Relaxed crystal structures

Lu2Be2GeO7 (P-421m), relaxed in r2SCAN:
{"group": "P-42_1m", "cell": {"a": 7.305, "c": 4.738}, "sites": [["Lu", "4e", 0.1573, 0.6573, 0.4928], ["Be", "4e", 0.3639, 0.8639, 0.051], ["Ge", "2a", 0, 0, 0], ["O", "2c", 0, 0.5, 0.8081], ["O", "4e", 0.3574, 0.8574, 0.718], ["O", "8f", 0.0833, 0.17, 0.7785]]}
